Relaxed structures: Pmmn RuB2(110) on I41/amd Mg2NF(001)

3 cells of RuB2(110) on 4 of Mg2NF(001), with [001] along [100]; the film is strained by +2.9% and +1.6% in the plane and −1.2% along its normal. The learned potential PET-MAD placed the film on the substrate, for up to three pairs of terminations. DFT then relaxed up to 6 Å on each side of the interface, with the rest of the substrate held and the rest of the film rigid, and the same atoms of each slab alone.

The interface (B60F32Mg64N32Ru30), relaxed in r2SCAN+rVV10:
218
Lattice="4.1561 0 0 0 16.6246 0 0 0 43.2" pbc="T T F"
Mg 2.074 2.078 6.549
Mg 2.074 6.234 6.549
Mg 2.074 10.39 6.549
Mg 2.074 14.546 6.549
F 4.154 2.078 6.611
F 4.154 6.234 6.611
F 4.154 10.39 6.611
F 4.154 14.546 6.611
N 2.074 0 6.88
N 2.074 4.156 6.88
N 2.074 8.312 6.88
N 2.074 12.468 6.88
Mg 4.153 4.154 7.137
Mg 4.153 8.31 7.137
Mg 4.153 12.466 7.137
Mg 4.153 16.623 7.137
Mg 2.076 -0.001 8.976
Mg 2.076 4.155 8.976
Mg 2.076 8.312 8.976
Mg 2.076 12.468 8.976
N 4.155 0 9.352
F 2.077 2.076 9.409
N 4.155 4.156 9.352
F 2.077 6.233 9.409
N 4.155 8.312 9.352
F 2.077 10.389 9.409
N 4.155 12.468 9.352
F 2.077 14.545 9.409
Mg 4.154 2.077 9.741
Mg 4.154 6.234 9.741
Mg 4.154 10.39 9.741
Mg 4.154 14.546 9.741
Mg 0 0 11.483
Mg 0 4.156 11.483
Mg 0 8.312 11.483
Mg 0 12.468 11.483
F 2.078 0 11.852
N 0 2.078 11.852
F 2.078 4.156 11.852
N 0 6.234 11.852
F 2.078 8.312 11.852
N 0 10.39 11.852
F 2.078 12.468 11.852
N 0 14.546 11.852
Mg 2.078 2.078 12.221
Mg 2.078 6.234 12.221
Mg 2.078 10.39 12.221
Mg 2.078 14.546 12.221
Mg 0 2.078 13.98
Mg 0 6.234 13.98
Mg 0 10.39 13.98
Mg 0 14.546 13.98
F 0 0 14.349
N 2.078 2.078 14.349
F 0 4.156 14.349
N 2.078 6.234 14.349
F 0 8.312 14.349
N 2.078 10.39 14.349
F 0 12.468 14.349
N 2.078 14.546 14.349
Mg 2.078 0 14.718
Mg 2.078 4.156 14.718
Mg 2.078 8.312 14.718
Mg 2.078 12.468 14.718
Mg 2.078 2.078 16.477
Mg 2.078 6.234 16.477
Mg 2.078 10.39 16.477
Mg 2.078 14.546 16.477
N 2.078 0 16.846
F 0 2.078 16.846
N 2.078 4.156 16.846
F 0 6.234 16.846
N 2.078 8.312 16.846
F 0 10.39 16.846
N 2.078 12.468 16.846
F 0 14.546 16.846
Mg 0 0 17.214
Mg 0 4.156 17.214
Mg 0 8.312 17.214
Mg 0 12.468 17.214
Mg 2.078 0 18.973
Mg 2.078 4.156 18.973
Mg 2.078 8.312 18.973
Mg 2.078 12.468 18.973
N 0 0 19.342
F 2.078 2.078 19.342
N 0 4.156 19.342
F 2.078 6.234 19.342
N 0 8.312 19.342
F 2.078 10.39 19.342
N 0 12.468 19.342
F 2.078 14.546 19.342
Mg 0 2.078 19.711
Mg 0 6.234 19.711
Mg 0 10.39 19.711
Mg 0 14.546 19.711
Mg 4.129 8.303 21.501
Mg 0.028 16.616 21.501
Mg 4.152 4.165 21.553
Mg 0.005 12.477 21.554
F 2.05 8.301 21.747
F 2.107 16.614 21.745
N 0.016 2.076 21.776
N 4.141 10.388 21.776
N 4.119 6.237 21.851
N 0.037 14.549 21.851
Mg 2.096 2.024 22.047
Mg 2.062 10.336 22.047
F 2.078 4.172 22.103
F 2.079 12.484 22.104
Mg 2.037 6.296 22.189
Mg 2.119 14.609 22.189
F 0.025 4.123 23.822
F 4.003 8.307 23.843
F 4.132 12.435 23.822
F 0.155 16.619 23.839
Mg 0.021 2.018 23.901
Mg 4.136 10.331 23.903
N 2.115 1.976 24.126
Mg 4.112 6.282 24.057
N 2.042 10.289 24.125
Mg 0.044 14.597 24.056
Mg 2.076 4.196 24.39
N 1.997 6.248 24.436
Mg 2.078 12.51 24.389
N 2.159 14.562 24.437
Mg 2.251 8.292 24.885
Mg 1.901 16.605 24.889
B 2.124 2.209 25.544
B 2.047 10.522 25.541
B 1.66 6.288 26.009
B 2.497 14.601 26.009
B 2.712 3.476 26.558
B 1.445 11.787 26.558
Ru 0.608 2.708 26.901
Ru 3.621 5.35 26.922
Ru 0.585 8.079 26.922
Ru 3.549 11.021 26.901
Ru 0.537 13.662 26.922
Ru 3.573 16.392 26.922
B 2.655 1.69 27.2
B 1.545 4.712 27.209
B 2.672 7.336 27.225
B 1.5 10.005 27.197
B 2.612 13.024 27.209
B 1.484 15.649 27.224
B 1.523 2.187 28.719
B 1.533 7.739 28.706
B 2.634 10.5 28.719
B 2.624 16.051 28.706
B 2.659 4.997 28.768
B 1.498 13.309 28.768
Ru 3.513 1.432 29.243
Ru 0.644 9.745 29.244
Ru 0.661 4.228 29.265
Ru 3.516 6.966 29.263
Ru 3.495 12.54 29.265
Ru 0.641 15.279 29.263
B 1.505 0.638 29.676
B 2.642 3.414 29.683
B 1.51 6.201 29.689
B 2.652 8.95 29.675
B 1.516 11.727 29.684
B 2.647 14.513 29.688
B 2.653 1.006 31.176
B 1.504 3.777 31.175
B 2.653 6.548 31.176
B 1.504 9.319 31.175
B 2.653 12.089 31.176
B 1.504 14.86 31.175
Ru 0.651 0.214 31.634
Ru 3.506 2.983 31.633
Ru 0.651 5.756 31.634
Ru 3.506 8.525 31.633
Ru 0.651 11.297 31.634
Ru 3.506 14.066 31.633
B 1.504 2.194 32.091
B 2.652 4.962 32.089
B 1.504 7.735 32.091
B 2.652 10.503 32.089
B 1.504 13.277 32.091
B 2.652 16.045 32.089
B 2.648 2.542 33.572
B 1.512 5.313 33.573
B 2.648 8.083 33.572
B 1.512 10.854 33.573
B 2.648 13.624 33.572
B 1.512 16.396 33.573
Ru 0.653 1.749 33.999
Ru 3.507 4.521 33.997
Ru 0.653 7.291 33.999
Ru 3.507 10.062 33.997
Ru 0.653 12.832 33.999
Ru 3.507 15.604 33.997
B 2.657 0.97 34.487
B 1.503 3.741 34.489
B 2.657 6.511 34.487
B 1.503 9.282 34.489
B 2.657 12.053 34.487
B 1.503 14.824 34.489
B 1.478 1.337 36.148
B 1.478 6.879 36.148
B 1.478 12.42 36.148
B 2.689 4.109 36.155
B 2.689 9.651 36.155
B 2.689 15.193 36.155
Ru 3.513 0.555 36.365
Ru 0.653 3.327 36.369
Ru 3.513 6.097 36.365
Ru 0.653 8.869 36.369
Ru 3.513 11.638 36.365
Ru 0.653 14.41 36.369
B 2.688 2.471 36.713
B 1.472 5.241 36.71
B 2.688 8.012 36.713
B 1.472 10.783 36.71
B 2.688 13.554 36.713
B 1.472 16.324 36.71
